Relaxed structures: I4/mmm Ba2SnO4(001) on I4/mmm Ca4P2O(101)

6 cells of Ba2SnO4(001) on 3 of Ca4P2O(101), with [100] along [1-1-1]; the film is strained by +4.4% and −2.1% in the plane and −0.5% along its normal. The learned potential PET-MAD placed the film on the substrate, for up to three pairs of terminations. DFT then relaxed up to 6 Å on each side of the interface, with the rest of the substrate held and the rest of the film rigid, and the same atoms of each slab alone.

The interface (36 Ba, 60 Ca, 87 O, 30 P and 18 Sn atoms), relaxed in r2SCAN+rVV10:
231
Lattice="2.2415 7.8317 0 -13.4488 0 0 0 0 53.76" pbc="T T F"
Ca -11.213 6.265 7.111
Ca -6.73 6.265 7.111
Ca -2.247 6.265 7.111
O -8.972 6.832 7.211
O -4.489 6.832 7.211
O -0.006 6.832 7.211
Ca -11.214 0.966 8.329
Ca -6.731 0.966 8.329
Ca -2.248 0.966 8.329
P -11.208 3.794 8.815
P -6.725 3.794 8.815
P -2.242 3.794 8.815
Ca -8.967 5.582 9.165
Ca -4.484 5.582 9.165
Ca -0.001 5.582 9.165
P -11.213 7.744 9.875
P -6.729 7.744 9.875
P -2.247 7.744 9.875
Ca -8.965 2.685 10.742
Ca -4.482 2.685 10.742
Ca 0.001 2.685 10.742
Ca -11.207 5.179 11.418
O -8.966 5.188 11.417
Ca -6.724 5.179 11.418
O -4.483 5.188 11.417
Ca -2.242 5.179 11.418
O 0 5.188 11.417
Ca -8.966 7.624 12.149
Ca -4.483 7.624 12.149
Ca 0 7.624 12.149
P -11.207 2.535 12.968
P -6.724 2.535 12.968
P -2.242 2.535 12.968
Ca -8.966 4.491 13.552
Ca -4.483 4.491 13.552
Ca 0 4.491 13.552
P -11.207 6.446 14.136
P -6.724 6.446 14.136
P -2.242 6.446 14.136
Ca -8.966 1.358 14.956
Ca -4.483 1.358 14.956
Ca 0 1.358 14.956
Ca -11.207 3.849 15.7
O -8.966 3.849 15.7
Ca -6.724 3.849 15.7
O -4.483 3.849 15.7
Ca -2.242 3.849 15.7
O 0 3.849 15.7
Ca -8.966 6.341 16.444
Ca -4.483 6.341 16.444
Ca 0 6.341 16.444
P -11.207 1.252 17.264
P -6.724 1.252 17.264
P -2.242 1.252 17.264
Ca -8.966 3.208 17.848
Ca -4.483 3.208 17.848
Ca 0 3.208 17.848
P -11.207 5.163 18.432
P -6.724 5.163 18.432
P -2.242 5.163 18.432
Ca -8.966 0.075 19.251
Ca -4.483 0.075 19.251
Ca 0 0.075 19.251
Ca -11.207 2.566 19.995
O -8.966 2.566 19.995
Ca -6.724 2.566 19.995
O -4.483 2.566 19.995
Ca -2.241 2.566 19.995
O 0 2.566 19.995
Ca -8.966 5.058 20.74
Ca -4.483 5.058 20.74
Ca 0 5.058 20.74
P -8.966 7.801 21.559
P -4.483 7.801 21.559
P 0 7.801 21.559
Ca -8.966 1.924 22.143
Ca -4.483 1.924 22.143
Ca 0 1.924 22.143
P -2.228 3.983 22.63
P -6.771 3.921 22.654
P -11.214 3.957 22.661
Ca -2.126 6.776 23.445
Ca -6.773 6.688 23.548
Ca -11.231 6.771 23.604
Ca -11.223 1.247 24.285
O -8.978 1.208 24.321
O -0.003 1.345 24.327
O -4.469 1.35 24.313
Ca -6.694 1.078 24.437
Ca -2.242 1.425 24.356
Ca 0.023 3.877 24.744
Ca -9.021 3.701 24.803
Ca -4.664 3.842 24.772
P -4.981 6.4 25.998
P -9.242 6.596 25.972
P -0.095 6.888 26.025
P -11.129 2.802 26.576
P -2.034 3.206 26.574
Ca -9.04 0.683 26.71
P -6.691 2.61 26.696
Ca 0.103 1.101 26.797
Ca -4.096 1.57 27.068
Ca -2.483 5.883 27.09
Ca -11.543 5.36 27.218
Ca -7.355 5.079 27.35
O -2.557 6.434 29.313
O -6.825 7.775 29.327
O 0.279 1.123 29.365
O -3.873 2.221 29.377
O -7.853 4.265 29.441
Ba -5.021 4.944 29.42
O -11.875 5.253 29.418
Ba -6.45 1.177 29.491
Ba -1 3.701 29.475
Ba 0.024 7.7 29.546
Ba -10.417 2.609 29.551
Ba -9.327 6.608 29.614
O -3.142 4.411 31.237
O -8.351 1.925 31.294
Sn -13.082 1.234 31.439
O -1.69 1.854 31.429
Sn -3.751 2.453 31.405
O -12.49 3.183 31.359
O -5.783 3.209 31.385
Sn -7.822 3.92 31.437
O -0.546 5.779 31.416
Sn -2.604 6.388 31.395
O -4.67 7.02 31.366
Sn -6.699 7.778 31.4
O -11.024 0.62 31.462
O -9.899 4.533 31.514
Sn -11.939 5.149 31.467
O -11.392 7.11 31.54
O -4.296 0.495 31.568
O -7.312 5.879 31.657
Ba -6.376 1.244 33.337
Ba -1.136 3.823 33.345
Ba -5.198 5.126 33.34
Ba -10.428 2.541 33.356
Ba -9.335 6.492 33.38
Ba -0.005 7.73 33.365
O -8.898 0.086 33.463
O 0.365 1.284 33.492
O -3.743 2.57 33.458
O -7.817 3.774 33.486
O 1.45 5.118 33.51
O -2.642 6.282 33.455
O -6.347 1.229 35.96
O -10.457 2.535 35.96
O -1.117 3.84 35.96
O -5.226 5.145 35.96
O -9.336 6.45 35.96
O 0.004 7.756 35.96
Ba -13.072 1.231 36.092
Ba -3.732 2.536 36.092
Ba -7.842 3.841 36.092
Ba -11.951 5.146 36.092
Ba -2.612 6.452 36.092
Ba -6.721 7.757 36.092
O -11.017 0.577 38.023
O -4.292 0.578 38.023
Sn -6.347 1.23 38.023
O -8.401 1.883 38.023
O -1.677 1.883 38.023
Sn -10.457 2.535 38.023
O -12.511 3.188 38.023
O -5.787 3.188 38.023
Sn -1.117 3.841 38.023
O -9.896 4.493 38.023
O -3.171 4.493 38.023
Sn -5.226 5.146 38.023
O -7.281 5.799 38.023
O -0.556 5.798 38.023
Sn -9.336 6.451 38.023
O -11.39 7.104 38.023
O -4.666 7.104 38.023
Sn 0.004 7.756 38.023
Ba -13.072 1.231 39.953
Ba -3.732 2.536 39.953
Ba -7.841 3.842 39.953
Ba -11.951 5.147 39.953
Ba -2.611 6.452 39.953
Ba -6.721 7.757 39.953
O -6.346 1.23 40.086
O -10.456 2.535 40.086
O -1.116 3.84 40.086
O -5.226 5.146 40.086
O -9.335 6.451 40.086
O 0.004 7.756 40.086
O -13.072 1.235 42.554
O -3.733 2.54 42.554
O -7.842 3.845 42.554
O -11.952 5.151 42.554
O -2.612 6.456 42.554
O -6.722 7.761 42.554
Ba -6.351 1.232 42.688
Ba -10.46 2.538 42.688
Ba -1.121 3.843 42.688
Ba -5.23 5.148 42.688
Ba -9.34 6.453 42.688
Ba 0 7.759 42.688
O -11.02 0.58 44.621
O -4.295 0.582 44.6
Sn -13.074 1.234 44.614
O -8.404 1.887 44.6
O -1.681 1.885 44.621
Sn -3.735 2.539 44.614
O -12.514 3.192 44.6
O -5.79 3.19 44.621
Sn -7.844 3.844 44.614
O -9.9 4.496 44.621
O -3.174 4.497 44.6
Sn -11.953 5.149 44.614
O -7.284 5.803 44.6
O -0.56 5.801 44.621
Sn -2.614 6.455 44.614
O -11.393 7.108 44.6
O -4.67 7.106 44.621
Sn -6.723 7.76 44.614
Ba -6.347 1.234 46.533
Ba -10.456 2.54 46.533
Ba -1.117 3.845 46.533
Ba -5.226 5.15 46.533
Ba -9.336 6.456 46.533
Ba 0.004 7.761 46.533
O -13.073 1.233 46.643
O -3.734 2.538 46.643
O -7.843 3.844 46.643
O -11.953 5.149 46.643
O -2.613 6.454 46.643
O -6.722 7.759 46.643

The strained slab of I4/mmm Ba2SnO4(001) alone (36 Ba, 72 O and 18 Sn atoms), relaxed in r2SCAN+rVV10:
126
Lattice="2.2415 7.8317 0 -13.4488 0 0 0 0 30.24" pbc="T T F"
O 0.353 1.376 6.493
O -3.71 2.445 6.493
O -7.867 3.981 6.493
O -11.928 5.053 6.493
O -2.638 6.596 6.493
O -6.696 7.67 6.493
Ba -6.311 1.22 6.616
Ba -10.504 2.604 6.615
Ba -1.077 3.829 6.615
Ba -5.273 5.215 6.615
Ba -9.298 6.44 6.616
Ba -0.047 7.827 6.615
O -8.403 1.91 8.447
O -3.173 4.521 8.442
O -11.392 7.131 8.439
O -11.019 0.605 8.48
Sn -13.075 1.256 8.519
O -1.68 1.909 8.549
Sn -3.735 2.565 8.519
O -5.789 3.216 8.481
Sn -7.845 3.867 8.519
O -9.899 4.52 8.549
Sn -11.954 5.175 8.519
O -0.559 5.827 8.479
Sn -2.615 6.477 8.519
Sn -6.724 7.786 8.519
O -4.296 0.605 8.622
O -12.515 3.216 8.624
O -7.285 5.827 8.618
O -4.669 7.131 8.55
Ba -6.364 1.273 10.453
Ba -10.445 2.547 10.453
Ba -1.135 3.884 10.453
Ba -5.215 5.158 10.453
Ba -9.352 6.494 10.453
Ba 0.016 7.768 10.453
O -8.977 0.022 10.578
O -13.063 1.183 10.578
O -3.746 2.636 10.578
O -7.832 3.799 10.578
O 1.484 5.248 10.578
O -2.602 6.406 10.578
O -6.348 1.254 13.056
O -10.457 2.56 13.056
O -1.118 3.865 13.056
O -5.227 5.17 13.056
O -9.336 6.475 13.056
O 0.003 7.781 13.056
Ba -13.072 1.256 13.188
Ba -3.733 2.561 13.188
Ba -7.842 3.866 13.188
Ba -11.951 5.171 13.188
Ba -2.612 6.477 13.188
Ba -6.721 7.782 13.188
O -11.017 0.602 15.119
O -4.293 0.603 15.119
Sn -6.348 1.255 15.119
O -8.402 1.908 15.119
O -1.678 1.908 15.119
Sn -10.457 2.56 15.119
O -12.511 3.213 15.119
O -5.787 3.213 15.119
Sn -1.118 3.866 15.119
O -9.896 4.518 15.119
O -3.172 4.518 15.119
Sn -5.227 5.171 15.119
O -7.281 5.824 15.119
O -0.557 5.823 15.119
Sn -9.336 6.476 15.119
O -11.391 7.129 15.119
O -4.666 7.129 15.119
Sn 0.003 7.781 15.119
Ba -13.072 1.256 17.049
Ba -3.733 2.561 17.049
Ba -7.842 3.867 17.049
Ba -11.951 5.172 17.049
Ba -2.612 6.477 17.049
Ba -6.721 7.782 17.049
O -6.347 1.255 17.182
O -10.456 2.56 17.182
O -1.117 3.865 17.182
O -5.226 5.171 17.182
O -9.336 6.476 17.182
O 0.004 7.781 17.182
O -13.073 1.26 19.65
O -3.734 2.565 19.65
O -7.843 3.87 19.65
O -11.952 5.176 19.65
O -2.613 6.481 19.65
O -6.722 7.786 19.65
Ba -6.352 1.257 19.784
Ba -10.461 2.563 19.784
Ba -1.122 3.868 19.784
Ba -5.231 5.173 19.784
Ba -9.34 6.478 19.784
Ba -0.001 7.784 19.784
O -11.021 0.605 21.717
O -4.296 0.606 21.697
Sn -13.075 1.258 21.71
O -8.405 1.912 21.697
O -1.682 1.91 21.717
Sn -3.735 2.564 21.71
O -12.514 3.217 21.697
O -5.791 3.215 21.717
Sn -7.845 3.869 21.71
O -9.9 4.521 21.717
O -3.175 4.522 21.697
Sn -11.954 5.174 21.71
O -7.284 5.828 21.697
O -0.561 5.826 21.717
Sn -2.614 6.48 21.71
O -11.394 7.133 21.697
O -4.67 7.131 21.717
Sn -6.724 7.785 21.71
Ba -6.348 1.259 23.629
Ba -10.457 2.565 23.629
Ba -1.118 3.87 23.629
Ba -5.227 5.175 23.629
Ba -9.336 6.481 23.629
Ba 0.003 7.786 23.629
O -13.074 1.258 23.739
O -3.734 2.563 23.739
O -7.844 3.869 23.739
O -11.953 5.174 23.739
O -2.614 6.479 23.739
O -6.723 7.784 23.739

The interface (36 Ba, 60 Ca, 87 O, 30 P and 18 Sn atoms), relaxed in r2SCAN+rVV10:
231
Lattice="2.2415 7.8317 0 -13.4488 0 0 0 0 53.76" pbc="T T F"
Ca -11.219 1.046 7.102
Ca -6.736 1.046 7.102
Ca -2.253 1.046 7.102
P -11.206 3.622 7.647
P -6.723 3.622 7.647
P -2.241 3.622 7.647
Ca -8.965 5.394 7.69
Ca -4.482 5.394 7.69
Ca 0.001 5.394 7.69
P -11.219 7.646 8.406
P -6.736 7.646 8.406
P -2.253 7.646 8.406
Ca -8.968 2.58 9.483
Ca -4.484 2.58 9.483
Ca -0.002 2.58 9.483
Ca -11.207 5.111 10.035
Ca -6.724 5.111 10.035
Ca -2.241 5.111 10.035
O -8.966 5.163 10.011
O -4.483 5.163 10.011
O 0 5.163 10.011
Ca -8.964 7.52 10.762
Ca -4.481 7.52 10.762
Ca 0.001 7.52 10.762
P -11.209 2.47 11.67
P -6.726 2.47 11.67
P -2.243 2.47 11.67
Ca -8.966 4.491 12.183
Ca -4.483 4.491 12.183
Ca 0 4.491 12.183
P -11.207 6.446 12.768
P -6.724 6.446 12.768
P -2.242 6.446 12.768
Ca -8.966 1.358 13.587
Ca -4.483 1.358 13.587
Ca 0 1.358 13.587
Ca -11.207 3.849 14.331
O -8.966 3.849 14.331
Ca -6.724 3.849 14.331
O -4.483 3.849 14.331
Ca -2.242 3.849 14.331
O 0 3.849 14.331
Ca -8.966 6.341 15.075
Ca -4.483 6.341 15.075
Ca 0 6.341 15.075
P -11.207 1.252 15.895
P -6.724 1.252 15.895
P -2.242 1.252 15.895
Ca -8.966 3.208 16.479
Ca -4.483 3.208 16.479
Ca 0 3.208 16.479
P -11.207 5.163 17.063
P -6.724 5.163 17.063
P -2.242 5.163 17.063
Ca -8.966 0.075 17.882
Ca -4.483 0.075 17.882
Ca 0 0.075 17.882
Ca -11.207 2.566 18.627
O -8.966 2.566 18.627
Ca -6.724 2.566 18.627
O -4.483 2.566 18.627
Ca -2.241 2.566 18.627
O 0 2.566 18.627
Ca -8.966 5.058 19.371
Ca -4.483 5.058 19.371
Ca 0 5.058 19.371
P -8.966 7.801 20.19
P -4.483 7.801 20.19
P 0 7.801 20.19
Ca -8.966 1.924 20.774
Ca -4.483 1.924 20.774
Ca 0 1.924 20.774
P -11.207 3.88 21.358
P -6.724 3.88 21.358
P -2.242 3.88 21.358
Ca -2.243 6.666 22.126
Ca -11.191 6.688 22.164
Ca -6.719 6.665 22.178
Ca -11.202 1.288 22.947
O -4.489 1.279 22.935
O -8.965 1.331 22.958
Ca -6.739 1.256 22.954
Ca -2.232 1.281 22.977
O 0.006 1.312 22.961
Ca -4.521 3.709 23.548
Ca -8.939 3.761 23.55
Ca 0.082 3.759 23.526
P -4.479 6.505 24.326
P 0.015 6.497 24.372
P -8.877 6.555 24.37
Ca -4.489 0.75 25.155
Ca -9.042 0.887 25.236
Ca 0.048 0.953 25.276
P -6.723 2.636 25.626
P -11.215 2.754 25.567
P -2.344 2.538 25.67
Ca -2.274 5.35 25.755
Ca -11.063 5.558 25.816
Ca -6.632 5.471 25.927
O -2.295 7.17 27.064
O -11.187 7.429 27.094
O -6.667 7.383 27.103
Ca -6.671 0.176 27.234
Ca -0.037 7.636 27.191
Ca -11.139 0.007 27.554
Ba -3.884 2.276 29.321
O -9.233 6.181 29.307
O -6.465 0.693 29.375
O -10.694 1.652 29.356
Ba -7.889 3.302 29.364
Ba -12.11 4.545 29.419
O -5.258 4.672 29.412
O -0.093 7.266 29.377
Ba 0.085 0.841 29.545
O -1.217 3.365 29.453
Ba -2.625 5.969 29.523
Ba -6.701 7.158 29.701
O -10.003 3.963 31.053
O -5.844 2.669 31.33
Sn -9.431 5.934 31.346
O -11.481 6.576 31.346
O -4.374 0.079 31.405
Sn -6.404 0.735 31.435
O -8.465 1.411 31.402
Sn -10.553 1.985 31.369
O -12.589 2.709 31.424
Sn -5.301 4.627 31.447
O -7.375 5.214 31.436
O -0.647 5.317 31.429
Sn -0.092 7.261 31.434
O -1.754 1.372 31.467
Sn -1.223 3.354 31.463
O -3.265 3.977 31.465
O -4.724 6.602 31.52
O -11.082 0.029 31.695
Ba -13.159 0.716 33.344
Ba -3.822 2.024 33.343
Ba -7.96 3.333 33.325
Ba -12.005 4.629 33.328
O -10.506 2.165 33.432
O -9.485 5.757 33.419
Ba -2.689 5.948 33.363
Ba -6.797 7.23 33.364
O -6.412 0.764 33.486
O -1.202 3.346 33.5
O -5.321 4.608 33.493
O -0.067 7.252 33.486
O -13.155 0.717 35.952
O -3.816 2.022 35.952
O -7.925 3.327 35.952
O -12.034 4.633 35.952
O -2.695 5.938 35.952
O -6.804 7.243 35.952
Ba -6.431 0.718 36.083
Ba -10.54 2.023 36.083
Ba -1.201 3.328 36.083
Ba -5.31 4.634 36.083
Ba -9.419 5.939 36.083
Ba -0.08 7.244 36.083
O -11.1 0.065 38.014
O -4.375 0.065 38.015
Sn -13.155 0.717 38.014
O -8.485 1.37 38.015
O -1.76 1.37 38.014
Sn -3.816 2.023 38.014
O -12.594 2.675 38.015
O -5.87 2.675 38.014
Sn -7.925 3.328 38.014
O -9.979 3.981 38.014
O -3.255 3.98 38.015
Sn -12.034 4.633 38.014
O -7.364 5.286 38.015
O -0.64 5.286 38.014
Sn -2.695 5.939 38.014
O -11.473 6.591 38.015
O -4.749 6.591 38.014
Sn -6.804 7.244 38.014
Ba -6.43 0.718 39.945
Ba -10.54 2.024 39.945
Ba -1.2 3.329 39.945
Ba -5.31 4.634 39.945
Ba -9.419 5.939 39.945
Ba -0.08 7.245 39.945
O -13.154 0.717 40.077
O -3.815 2.022 40.077
O -7.924 3.328 40.077
O -12.033 4.633 40.077
O -2.694 5.938 40.077
O -6.803 7.244 40.077
O -6.431 0.722 42.545
O -10.541 2.027 42.545
O -1.201 3.333 42.545
O -5.311 4.638 42.545
O -9.42 5.943 42.545
O -0.081 7.249 42.545
Ba -13.159 0.719 42.68
Ba -3.819 2.025 42.68
Ba -7.929 3.33 42.68
Ba -12.038 4.635 42.68
Ba -2.699 5.941 42.68
Ba -6.808 7.246 42.68
O -11.103 0.069 44.592
O -4.379 0.067 44.612
Sn -6.433 0.721 44.605
O -8.489 1.372 44.612
O -1.763 1.374 44.592
Sn -10.542 2.026 44.605
O -12.598 2.678 44.612
O -5.873 2.679 44.592
Sn -1.203 3.331 44.605
O -9.982 3.985 44.592
O -3.259 3.983 44.612
Sn -5.312 4.637 44.605
O -7.368 5.288 44.612
O -0.643 5.29 44.592
Sn -9.422 5.942 44.605
O -11.477 6.594 44.612
O -4.752 6.595 44.592
Sn -0.082 7.247 44.605
Ba -13.155 0.722 46.525
Ba -3.815 2.027 46.525
Ba -7.925 3.332 46.525
Ba -12.034 4.638 46.525
Ba -2.695 5.943 46.525
Ba -6.804 7.248 46.525
O -6.432 0.72 46.635
O -10.541 2.026 46.635
O -1.202 3.331 46.635
O -5.311 4.636 46.635
O -9.421 5.941 46.635
O -0.081 7.247 46.635
